Relaxed crystal structures

Mg2CdZn2Se5 (Cmc21), relaxed in r2SCAN+rVV10:
{"group": "Cmc2_1", "cell": {"a": 20.875, "b": 7.121, "c": 6.716}, "sites": [["Cd", "4a", 0, 0.3322, 0.5], ["Mg", "8b", 0.1062, 0.1671, 0.0004], ["Zn", "8b", 0.2041, 0.3356, 0.5011], ["Se", "4a", 0, 0.3123, 0.1072], ["Se", "8b", 0.1078, 0.1739, 0.6196], ["Se", "8b", 0.2047, 0.3429, 0.1339]]}

Mg2CdZn2Se5 (Imm2), relaxed in r2SCAN+rVV10:
{"group": "Imm2", "cell": {"a": 4.122, "b": 20.818, "c": 5.816}, "sites": [["Zn", "4d", 0, 0.2038, 0], ["Cd", "2a", 0, 0, -0.0017], ["Mg", "4d", 0, 0.3944, -0.0032], ["Se", "2b", 0, 0.5, 0.2182], ["Se", "4d", 0, 0.1071, 0.2397], ["Se", "4d", 0, 0.296, 0.2636]]}
